Relaxed point defects in Cd2CuGaTe4 (I-4)

Each is one defect in a periodic cell, named by the atoms that it adds and removes. Nearby atoms may have rearranged, and its site needn't be the most stable one. Unless it was free, the lattice is the bulk crystal's, which may come from another functional.

Cd in place of one Te atom (Cd13Cu6Ga6Te23, charge -2), relaxed in r2SCAN+rVV10:
48
Lattice="3.1424 -9.4271 -6.1783 3.1424 9.4271 -6.1783 9.4271 -3.1424 6.1783" pbc="T T T"
Cd 6.297 -0.063 -12.224
Cd 6.374 -3.062 -9.392
Ga 9.59 0.29 -8.758
Cd 6.634 3.277 -8.753
Cd 7.195 0.734 -7.807
Te 7.795 -4.902 -7.735
Te 4.537 -1.572 -7.734
Te 4.677 5.029 -7.702
Te 11.23 -1.539 -7.65
Cd 9.419 -3.132 -6.267
Cu 6.303 -6.296 -6.174
Cu 6.302 6.274 -6.09
Cu 5.774 -0.266 -5.979
Cu 12.609 -0.101 -6.009
Te 11.059 1.676 -4.974
Te 7.737 4.531 -4.852
Te 7.635 -1.473 -4.796
Te 7.717 -7.833 -4.677
Te 4.935 -4.732 -4.666
Te 11.211 -4.693 -4.724
Te 4.749 1.571 -4.621
Te 5.096 7.958 -4.562
Te 14.156 -1.447 -4.46
Cd 9.472 0.113 -3.276
Ga 12.445 3.092 -3.204
Cd 9.393 6.135 -3.227
Cd 9.464 -6.251 -3.144
Ga 6.385 -3.114 -3.125
Ga 12.596 -3.083 -3.137
Ga 6.296 3.181 -3.146
Cd 3.076 -0.043 -3.002
Te 10.952 -1.685 -1.613
Te 7.879 1.753 -1.573
Te 10.885 -8.136 -1.528
Te 7.962 -4.487 -1.518
Te 4.709 -1.808 -1.516
Te 1.543 1.756 -1.455
Te 10.99 4.534 -1.521
Cd 5.924 -6.516 -1.008
Cd 12.555 0.058 -0.091
Cu 9.42 3.142 -0.053
Cu 9.498 -3.08 -0.026
Cd 6.282 0.006 -0.025
Cd 12.442 -6.439 0.055
Te 10.791 -4.693 1.502
Te 8.053 -1.608 1.482
Te 10.792 1.606 1.5
Ga 9.417 -0.008 3.092

Cd in place of one Te atom (Cd13Cu6Ga6Te23, charge -4), relaxed in r2SCAN+rVV10:
48
Lattice="3.1424 -9.4271 -6.1783 3.1424 9.4271 -6.1783 9.4271 -3.1424 6.1783" pbc="T T T"
Cd 6.347 -3.068 -9.345
Ga 9.398 -0.013 -9.14
Cd 5.947 2.275 -7.975
Te 11.264 -1.604 -7.866
Te 7.784 -4.87 -7.673
Te 4.643 -1.396 -7.748
Te 4.871 4.881 -7.569
Cd 8.294 1.065 -7.123
Cd 9.437 -3.005 -6.308
Cu 5.966 0.239 -6.262
Cu 6.274 -6.26 -6.112
Cd 3.14 -3.143 -6.112
Cu 12.425 -0.084 -6.109
Cd 3.146 3.275 -6.117
Cu 6.539 6.118 -6.087
Cd 15.611 -3.203 -6.039
Te 10.566 1.58 -5.463
Te 7.582 -1.323 -4.929
Te 5.048 7.767 -4.755
Te 7.722 -7.868 -4.695
Te 11.11 -4.684 -4.713
Te 7.91 4.458 -4.74
Te 4.885 -4.745 -4.599
Te 14.044 -1.403 -4.494
Te 4.7 1.566 -4.461
Ga 12.456 2.535 -3.435
Ga 6.443 -3.044 -3.29
Cd 9.492 0.168 -3.344
Ga 12.542 -3.079 -3.172
Cd 9.401 -6.283 -3.063
Ga 6.301 3.231 -3.105
Cd 9.617 5.949 -3.094
Cd 2.994 -0.12 -2.947
Cd 5.297 -5.659 -1.582
Te 10.997 -1.578 -1.624
Te 7.904 1.766 -1.553
Te 7.979 -4.374 -1.55
Te 4.784 -1.807 -1.531
Te 11.204 4.34 -1.497
Te 10.915 -8.076 -1.428
Te 1.525 1.754 -1.385
Cu 9.59 -3.016 -0.038
Cd 6.345 -0.007 -0.006
Cu 9.415 3.227 -0.046
Te 10.78 -4.698 1.5
Te 8.094 -1.623 1.53
Te 10.713 1.642 1.578
Ga 9.388 -0.005 3.173

Cd in place of one Te atom (Cd13Cu6Ga6Te23, charge -3, atomic moments summing to 0.6 μB), relaxed in r2SCAN+rVV10:
48
Lattice="3.1424 -9.4271 -6.1783 3.1424 9.4271 -6.1783 9.4271 -3.1424 6.1783" pbc="T T T"
Cd 6.262 -0.073 -12.22
Cd 6.34 -3.101 -9.343
Ga 9.432 -0.037 -9.062
Cd 5.961 2.181 -8.079
Te 11.284 -1.58 -7.78
Te 4.853 4.86 -7.763
Te 7.766 -4.896 -7.653
Te 4.645 -1.435 -7.732
Cd 8.366 1.156 -7.069
Cd 9.451 -3.058 -6.301
Cu 6.013 0.212 -6.32
Cd 3.165 3.275 -6.204
Cu 6.256 -6.277 -6.09
Cd 3.162 -3.206 -6.1
Cu 12.495 -0.055 -6.073
Te 10.776 1.68 -5.264
Te 7.626 -1.308 -4.959
Te 7.686 -7.892 -4.661
Te 11.096 -4.737 -4.694
Te 7.814 4.528 -4.693
Te 5.059 7.761 -4.711
Te 4.885 -4.778 -4.55
Te 14.049 -1.483 -4.516
Te 4.72 1.568 -4.544
Ga 6.438 -3.028 -3.309
Cd 9.501 0.141 -3.323
Ga 12.437 2.835 -3.326
Ga 12.536 -3.137 -3.168
Ga 6.255 3.199 -3.086
Cd 9.586 6.037 -3.131
Cd 9.37 -6.312 -3.048
Cd 3.008 -0.076 -2.999
Te 7.947 -4.38 -1.564
Te 4.767 -1.785 -1.572
Te 10.996 -1.623 -1.627
Te 7.878 1.74 -1.564
Te 10.941 -8.086 -1.452
Te 11.108 4.398 -1.47
Cd 5.229 -5.565 -1.445
Te 1.536 1.752 -1.415
Cu 9.542 -3.042 -0.06
Cu 3.33 -3.303 -0.011
Cd 6.299 -0.004 -0.003
Cu 9.376 3.17 -0.03
Te 10.779 -4.708 1.469
Te 8.086 -1.615 1.498
Te 10.749 1.612 1.536
Ga 9.402 -0.013 3.14

Cd in place of one Ga atom (Cd13Cu6Ga5Te24, charge -1), relaxed in r2SCAN+rVV10:
48
Lattice="3.1424 -9.4271 -6.1783 3.1424 9.4271 -6.1783 9.4271 -3.1424 6.1783" pbc="T T T"
Cd 6.333 -3.164 -9.237
Cd 6.248 3.138 -9.211
Te 4.718 -1.417 -7.729
Te 11.027 -1.383 -7.682
Te 7.837 1.364 -7.679
Te 4.71 4.93 -7.658
Te 7.758 -4.843 -7.559
Cd 9.408 -3.122 -6.157
Cu 6.263 -0.054 -6.236
Cu 6.232 -6.27 -6.113
Te 4.828 1.462 -4.79
Te 7.745 4.83 -4.772
Te 7.661 -7.844 -4.675
Te 11.211 -4.738 -4.703
Te 13.953 -1.552 -4.662
Te 7.649 -1.524 -4.664
Te 11.175 1.535 -4.682
Te 4.911 7.831 -4.672
Te 4.848 -4.733 -4.619
Cd 3.123 0.016 -3.151
Ga 6.29 -9.429 -3.086
Cd 9.444 -6.284 -3.13
Ga 12.563 -3.158 -3.098
Ga 6.273 -3.121 -3.093
Cd 9.415 -0.001 -3.068
Cd 6.289 3.132 -3.088
Ga 12.543 3.126 -3.088
Te 7.897 -4.515 -1.551
Te 10.973 -8.052 -1.518
Te 10.962 -1.792 -1.541
Te 4.69 -1.709 -1.542
Te 1.609 1.762 -1.493
Te 10.97 4.518 -1.503
Te 7.985 1.686 -1.398
Cu 9.431 -9.43 0
Cd 6.299 -6.26 -0.02
Cd 12.561 -6.286 -0.001
Cu 9.422 -3.15 -0.006
Cu 3.159 -3.089 -0.045
Cd 0.004 -0.005 -0.003
Cd 6.319 -0.017 0.017
Cd 12.543 -0.034 -0.024
Cu 9.493 3.121 0.049
Te 10.776 -4.718 1.504
Te 8.082 -1.606 1.533
Te 10.863 1.579 1.546
Cd 6.288 -3.146 3.069
Ga 9.455 0.002 3.099

Ga in place of one Te atom (Cd12Cu6Ga7Te23, charge +1), relaxed in r2SCAN+rVV10:
48
Lattice="3.1424 -9.4271 -6.1783 3.1424 9.4271 -6.1783 9.4271 -3.1424 6.1783" pbc="T T T"
Cd 6.347 -3.154 -9.303
Ga 9.195 -0.056 -9.331
Te 4.898 -1.258 -7.713
Te 11.019 -1.302 -7.733
Te 4.69 4.884 -7.709
Te 7.853 -4.848 -7.62
Ga 7.906 1.047 -7.542
Cu 6.344 -6.299 -6.168
Cd 3.233 -3.094 -6.192
Cd 9.544 -3.103 -6.192
Cd 9.125 2.982 -6.123
Cu 6.254 0.049 -5.997
Te 11.193 1.535 -4.757
Te 4.912 7.711 -4.826
Te 4.964 -4.748 -4.673
Te 13.982 -1.614 -4.711
Te 7.753 -1.514 -4.664
Te 7.611 -7.894 -4.638
Te 11.187 -4.749 -4.616
Te 4.883 1.66 -4.613
Te 7.656 4.796 -4.618
Cd 3.004 -6.143 -3.258
Cd 9.35 -6.303 -3.072
Ga 6.302 -3.119 -3.068
Ga 12.562 -3.122 -3.071
Cd 3.127 0.021 -3.084
Cd 9.481 0.075 -3.047
Ga 6.299 3.22 -3.02
Te 11.03 -7.997 -1.517
Te 10.936 -1.798 -1.491
Te 4.702 -1.736 -1.532
Te 1.611 1.803 -1.507
Te 7.875 1.788 -1.477
Te 10.962 4.508 -1.54
Te 7.742 -4.625 -1.446
Cu 3.199 -3.221 -0.113
Cd 0.053 -0.05 -0.082
Cu 9.498 -9.428 -0.038
Cu 9.373 -3.235 -0.042
Cd 6.279 0.012 0.033
Cd 12.501 0.005 0.003
Cu 9.42 3.174 0.012
Te 10.834 -4.692 1.484
Te 8.08 -1.594 1.478
Te 10.803 1.628 1.52
Ga 9.4 -6.281 3.025
Cd 6.328 -3.088 3.096
Ga 9.437 0.007 3.073

Ga in place of one Te atom (Cd12Cu6Ga7Te23, charge -3), relaxed in r2SCAN+rVV10:
48
Lattice="3.1424 -9.4271 -6.1783 3.1424 9.4271 -6.1783 9.4271 -3.1424 6.1783" pbc="T T T"
Cd 6.322 -3.078 -9.345
Cd 6.632 2.918 -9.062
Ga 9.106 0.227 -9.046
Te 11.017 -1.359 -7.791
Te 4.811 4.873 -7.773
Te 7.826 -4.879 -7.723
Te 4.67 -1.413 -7.717
Ga 7.533 1.14 -7.484
Cd 9.212 2.844 -6.66
Cd 9.456 -3.067 -6.261
Cd 3.191 3.18 -6.257
Cu 6.319 -6.265 -6.167
Cu 12.499 -0.048 -6.167
Cu 6.309 6.214 -6.183
Cd 15.668 -3.2 -6.109
Cu 6.125 -0.063 -6.106
Te 11.151 1.65 -4.785
Te 7.756 4.643 -4.76
Te 7.635 -7.863 -4.66
Te 4.919 -4.703 -4.683
Te 11.161 -4.718 -4.7
Te 7.64 -1.533 -4.705
Te 13.972 -1.491 -4.669
Te 4.965 7.816 -4.732
Te 4.819 1.544 -4.622
Cd 9.458 0.064 -3.218
Ga 6.296 3.194 -3.15
Cd 9.386 -6.284 -3.136
Ga 6.393 -3.178 -3.088
Ga 12.587 -3.098 -3.15
Ga 12.567 3.062 -3.09
Cd 9.367 6.258 -3.115
Cd 3.113 -0.011 -2.998
Te 10.967 -1.722 -1.565
Te 7.864 1.758 -1.554
Te 10.927 -8.076 -1.527
Te 4.735 -1.801 -1.513
Te 1.55 1.779 -1.451
Te 10.969 4.517 -1.542
Te 7.918 -4.564 -1.444
Cd 12.536 -6.318 -0.013
Cu 9.479 -3.134 -0.006
Cd 6.261 0.026 0.014
Cu 9.405 3.149 -0.031
Te 10.826 -4.693 1.54
Te 8.056 -1.605 1.489
Te 10.803 1.591 1.484
Ga 9.42 0 3.087

Ga in place of one Te atom (Cd12Cu6Ga7Te23, charge +2, atomic moments summing to 0.7 μB), relaxed in r2SCAN+rVV10:
48
Lattice="3.1424 -9.4271 -6.1783 3.1424 9.4271 -6.1783 9.4271 -3.1424 6.1783" pbc="T T T"
Cd 6.35 -3.232 -9.38
Ga 9.314 -0.043 -9.18
Cd 6.181 3.159 -9.224
Ga 7.265 0.934 -7.944
Te 4.785 -1.409 -7.803
Te 7.822 -4.925 -7.675
Te 11.035 -1.36 -7.655
Te 4.694 4.932 -7.687
Cu 6.305 -6.304 -6.157
Cd 9.455 -3.167 -6.225
Cd 3.173 -3.192 -6.137
Cu 6.063 -0.081 -6.09
Te 7.681 -1.508 -4.757
Te 11.171 -4.767 -4.693
Te 13.999 -1.612 -4.694
Te 11.221 1.493 -4.691
Te 4.864 1.627 -4.696
Te 4.955 7.777 -4.734
Te 7.58 -7.895 -4.618
Te 4.906 -4.817 -4.62
Te 7.611 4.763 -4.644
Cd 9.412 -6.358 -3.147
Ga 12.526 -3.15 -3.138
Ga 6.238 -3.091 -3.138
Cd 3.12 0.023 -3.11
Cd 9.398 0.012 -3.084
Ga 6.292 3.116 -3.045
Te 7.908 -4.479 -1.624
Te 11.008 -8.037 -1.533
Te 10.965 -1.772 -1.548
Te 4.691 -1.719 -1.534
Te 7.874 1.749 -1.484
Te 1.607 1.778 -1.511
Te 10.957 4.51 -1.544
Cu 3.187 -3.174 -0.099
Cd 0.052 -0.064 -0.077
Cu 9.505 -9.436 -0.026
Cu 9.425 -3.157 -0.046
Cd 6.267 0.004 0.044
Cd 12.497 0.026 -0.048
Cu 9.429 3.152 -0.019
Cd 6.576 -5.93 0.31
Te 10.823 -4.683 1.46
Te 8.059 -1.613 1.48
Te 10.772 1.588 1.485
Ga 9.428 -6.257 3.044
Cd 6.291 -3.097 3.093
Ga 9.434 -0.024 3.072

Ga in place of one Cu atom (Cd12Cu5Ga7Te24, charge +2), relaxed in r2SCAN+rVV10:
48
Lattice="3.1424 -9.4271 -6.1783 3.1424 9.4271 -6.1783 9.4271 -3.1424 6.1783" pbc="T T T"
Cd 6.368 -3.211 -9.309
Ga 9.465 -0.084 -9.299
Te 7.844 -4.963 -7.677
Te 4.702 -1.435 -7.733
Te 11.054 -1.373 -7.681
Te 7.865 1.43 -7.727
Te 4.731 4.935 -7.682
Cd 9.491 -3.193 -6.262
Cu 6.288 -6.32 -6.174
Ga 6.281 -0.001 -6.187
Cu 6.279 6.287 -6.176
Te 4.914 -4.772 -4.682
Te 11.197 -4.748 -4.656
Te 13.954 -1.55 -4.709
Te 11.215 1.546 -4.693
Te 7.664 4.762 -4.667
Te 4.892 7.831 -4.694
Te 7.646 -7.839 -4.641
Te 7.712 -1.593 -4.643
Te 4.86 1.571 -4.628
Cd 9.42 -6.289 -3.081
Cd 3.054 -6.235 -3.129
Ga 6.193 -3.174 -3.051
Ga 12.527 -3.066 -3.137
Cd 3.066 -0.077 -3.052
Cd 9.474 0.081 -3.064
Ga 12.548 3.154 -3.086
Ga 6.384 3.164 -3.048
Te 10.99 -8.042 -1.527
Te 7.865 -4.505 -1.53
Te 10.941 -1.772 -1.513
Te 4.678 -1.75 -1.482
Te 1.605 1.767 -1.515
Te 7.891 1.751 -1.459
Te 10.962 4.511 -1.505
Cd 12.52 0.036 -0.072
Cu 9.452 -9.408 -0.019
Cu 9.396 -3.145 -0.007
Cd 6.276 -0.002 0.045
Cu 9.441 3.143 0.019
Cd 12.524 -6.339 0.08
Cd 6.323 -6.23 0.072
Te 10.772 -4.694 1.487
Te 8.061 -1.592 1.503
Te 10.815 1.595 1.52
Cd 6.319 -3.138 3.086
Ga 9.435 -0.006 3.086
Cd 9.428 -3.146 6.136

Ga in place of one Cd atom (Cd11Cu6Ga7Te24, charge +1), relaxed in r2SCAN+rVV10:
48
Lattice="3.1424 -9.4271 -6.1783 3.1424 9.4271 -6.1783 9.4271 -3.1424 6.1783" pbc="T T T"
Cd 6.259 -3.144 -9.286
Te 7.787 -4.926 -7.704
Te 4.749 -1.381 -7.686
Te 10.966 -1.382 -7.706
Te 7.812 1.387 -7.674
Te 4.757 4.88 -7.696
Cu 6.247 -6.321 -6.191
Cd 9.384 -3.163 -6.18
Cu 6.274 0 -6.161
Cu 12.578 -0.045 -6.203
Cd 3.153 3.122 -6.176
Cd 9.427 3.147 -6.169
Cu 6.26 6.301 -6.181
Te 14.027 -1.641 -4.771
Te 4.816 7.911 -4.762
Te 7.671 -7.832 -4.689
Te 4.91 -4.736 -4.689
Te 11.183 -4.749 -4.695
Te 7.658 -1.55 -4.665
Te 11.219 1.536 -4.67
Te 7.654 4.76 -4.654
Te 4.899 1.539 -4.646
Ga 6.259 -9.374 -3.105
Cd 3.167 -6.294 -3.124
Cd 9.417 -6.278 -3.093
Ga 12.579 -3.194 -3.111
Ga 6.286 -3.148 -3.088
Cd 3.147 -0.038 -3.077
Cd 9.427 -0.003 -3.099
Ga 6.286 3.144 -3.08
Te 10.96 -8.048 -1.51
Te 7.879 -4.522 -1.506
Te 4.707 -1.766 -1.491
Te 11.013 -1.766 -1.55
Te 7.931 1.804 -1.51
Te 1.513 1.671 -1.437
Te 11.063 4.594 -1.438
Cd 12.572 -6.288 -0.009
Cu 9.452 -3.139 -0.04
Cd 6.318 0.02 -0.018
Cu 9.484 3.166 0.016
Te 10.812 -4.683 1.492
Te 8.059 -1.618 1.481
Te 10.804 1.547 1.523
Ga 9.476 -6.288 3.085
Cd 6.287 -3.115 3.093
Ga 9.376 -0.021 3.097
Ga 9.428 -3.146 6.166

Cd in place of one Cu atom (Cd25Cu11Ga12Te48, charge +1), relaxed in r2SCAN+rVV10:
96
Lattice="-9.4271 -9.4271 -6.1783 9.4271 -9.4271 -6.1783 6.2847 -6.2847 12.3566" pbc="T T T"
Cd -0.046 -15.645 -9.342
Te 1.669 -17.347 -7.817
Te -1.542 -13.937 -7.689
Te 4.75 -13.937 -7.694
Cd -3.189 -15.66 -6.233
Cu -0.001 -12.561 -6.181
Cu 6.294 -12.566 -6.194
Cd 3.116 -9.431 -6.176
Cd 3.196 -15.657 -6.115
Te 4.924 -17.314 -4.675
Te 1.366 -14.11 -4.671
Te 7.656 -14.132 -4.7
Te -7.656 -11.014 -4.698
Te -1.374 -11.019 -4.676
Te 4.891 -11.034 -4.7
Te -4.889 -7.825 -4.706
Te 1.369 -7.836 -4.666
Te 7.656 -7.836 -4.689
Te -1.512 -17.191 -4.532
Cd 9.485 -12.639 -3.171
Ga -6.219 -9.46 -3.156
Ga 6.22 -9.396 -3.152
Ga 6.299 -15.71 -3.086
Cd -3.129 -12.577 -3.101
Cd 3.144 -12.554 -3.076
Ga -0.002 -9.431 -3.087
Cd -3.14 -6.288 -3.088
Cd 3.134 -6.276 -3.101
Cd 3.216 -18.802 -3.013
Ga 0.031 -15.651 -3.023
Te 7.758 -10.947 -1.647
Te 4.715 -20.625 -1.482
Te 1.589 -17.089 -1.483
Te 7.889 -17.082 -1.508
Te 4.67 -14.354 -1.515
Te -1.598 -14.31 -1.471
Te -4.679 -10.798 -1.508
Te 1.593 -10.801 -1.502
Te -1.593 -8.053 -1.514
Te 4.686 -8.053 -1.508
Te 1.593 -4.518 -1.512
Cd -6.232 -12.611 -0.057
Cu 3.139 -21.991 -0.007
Cd 6.297 -18.836 0.005
Cu -3.141 -15.711 0.009
Cu 3.137 -15.712 0.019
Cu 9.434 -15.72 0.005
Cd 0.008 -12.553 0.022
Cu -3.127 -9.431 -0.005
Cu 3.137 -9.42 -0.003
Cd 9.418 -9.431 -0.008
Cd 0.009 -6.295 -0.019
Cu 3.144 -3.144 -0.017
Cd 6.225 -12.622 0.058
Te 1.771 -20.449 1.502
Te 8.069 -20.432 1.487
Te 4.517 -17.262 1.509
Te 10.801 -17.26 1.521
Te -4.506 -14.167 1.515
Te 1.762 -14.163 1.516
Te 8.058 -14.17 1.501
Te -1.766 -10.968 1.516
Te 4.503 -10.969 1.51
Te 1.766 -7.877 1.503
Te 4.503 -4.677 1.513
Te 10.935 -11.091 1.643
Ga 9.423 -18.851 3.096
Ga 3.131 -18.847 3.085
Cd -0.008 -15.712 3.089
Cd 6.276 -15.713 3.097
Cd 12.574 -15.713 3.084
Ga -3.135 -12.567 3.09
Ga 3.132 -12.572 3.101
Ga 9.389 -12.63 3.147
Cd 0.004 -9.423 3.089
Ga 3.144 -6.294 3.085
Cd 6.21 -9.482 3.17
Te 1.544 -17.475 4.667
Te 7.825 -17.477 4.668
Te 11.023 -13.968 4.694
Te -1.545 -13.943 4.67
Te 4.741 -13.941 4.67
Te 1.548 -11.184 4.674
Te 7.827 -11.205 4.696
Te 4.721 -7.652 4.699
Te 1.544 -4.913 4.673
Cd -3.142 -15.708 6.155
Cd 3.152 -15.721 6.162
Cu 0.002 -12.565 6.166
Cu 6.271 -12.575 6.196
Cd 3.129 -9.428 6.195
Cd 9.414 -9.427 6.197
Te 4.899 -11.018 7.688
Te 7.653 -7.834 7.689
Ga 6.279 -9.429 9.267
Te 4.693 -8.045 10.844

One Cu vacancy (Cd24Cu11Ga12Te48, charge -1), relaxed in r2SCAN+rVV10:
95
Lattice="-9.4271 -9.4271 -6.1783 9.4271 -9.4271 -6.1783 6.2847 -6.2847 12.3566" pbc="T T T"
Cd 0.052 -15.776 -9.208
Te -1.549 -13.969 -7.681
Te 4.726 -13.957 -7.675
Te 1.492 -17.594 -7.614
Cd 3.082 -15.755 -6.238
Cu 0.004 -12.583 -6.182
Cu 6.285 -12.581 -6.172
Cd 3.135 -9.433 -6.173
Cd 9.422 -9.427 -6.151
Cd 3.095 -21.937 -6.113
Te -1.252 -17.358 -4.747
Te 4.878 -17.3 -4.669
Te 1.377 -14.128 -4.664
Te -7.659 -11.017 -4.652
Te -1.372 -11.022 -4.676
Te 4.897 -11.031 -4.673
Te -4.9 -7.826 -4.68
Te 1.374 -7.826 -4.668
Te 7.669 -14.107 -4.647
Te 7.659 -7.837 -4.647
Cd 3.07 -18.907 -3.145
Ga -0.052 -15.731 -3.108
Ga 6.267 -15.716 -3.094
Cd -3.154 -12.558 -3.084
Cd 3.137 -12.585 -3.094
Ga 6.302 -9.479 -3.066
Ga -6.305 -9.377 -3.066
Ga -0.004 -9.423 -3.084
Cd -3.144 -6.276 -3.091
Cd 3.156 -6.287 -3.083
Cd 9.372 -12.497 -3.026
Te 4.672 -20.613 -1.517
Te 1.594 -17.079 -1.526
Te 7.873 -17.087 -1.504
Te -1.599 -14.322 -1.501
Te 4.703 -14.325 -1.495
Te -4.7 -10.8 -1.506
Te 1.598 -10.801 -1.504
Te -1.596 -8.04 -1.497
Te 4.703 -8.046 -1.509
Te 1.598 -4.516 -1.505
Te 7.932 -10.682 -1.432
Cd 6.342 -12.527 -0.067
Cd 6.278 -18.859 0
Cd 0.007 -18.85 -0.027
Cu 3.143 -15.714 -0.015
Cu 9.429 -15.7 -0.007
Cd -0.003 -12.56 0.003
Cu -3.16 -9.413 0.004
Cu 3.16 -9.43 0
Cd 0 -6.273 0.018
Cu 3.138 -3.136 0.015
Cd 6.329 -6.336 0.068
Te 10.679 -10.921 1.438
Te 8.039 -20.459 1.516
Te 1.765 -20.443 1.499
Te 4.512 -17.262 1.507
Te 10.807 -17.26 1.5
Te -4.53 -14.154 1.499
Te 1.772 -14.159 1.501
Te 8.054 -14.154 1.507
Te -1.773 -10.967 1.51
Te 4.551 -10.974 1.503
Te 1.774 -7.877 1.507
Te 4.528 -4.7 1.5
Cd 6.36 -9.37 3.028
Ga 3.15 -18.867 3.097
Ga 9.429 -18.858 3.087
Cd 0.008 -15.709 3.086
Cd 6.293 -15.708 3.068
Cd 12.57 -15.708 3.091
Ga -3.151 -12.57 3.094
Ga 3.162 -12.561 3.075
Ga 9.48 -12.555 3.071
Cd -0.001 -9.417 3.088
Ga 3.136 -6.268 3.1
Te 1.549 -17.48 4.673
Te 7.828 -17.478 4.665
Te -1.552 -13.951 4.674
Te 4.742 -13.95 4.665
Te 11.025 -13.958 4.686
Te 1.555 -11.191 4.661
Te 7.842 -11.193 4.651
Te 4.752 -7.666 4.653
Te 1.548 -4.881 4.675
Cd 3.146 -15.709 6.175
Cu 0.001 -12.563 6.171
Cu 6.297 -12.564 6.161
Cu 12.58 -12.58 6.189
Cd 3.152 -9.421 6.167
Cu 6.281 -6.282 6.177
Te 4.914 -11.023 7.678
Te 7.666 -7.832 7.682
Ga 6.285 -9.424 9.268
Te 4.688 -8.052 10.855
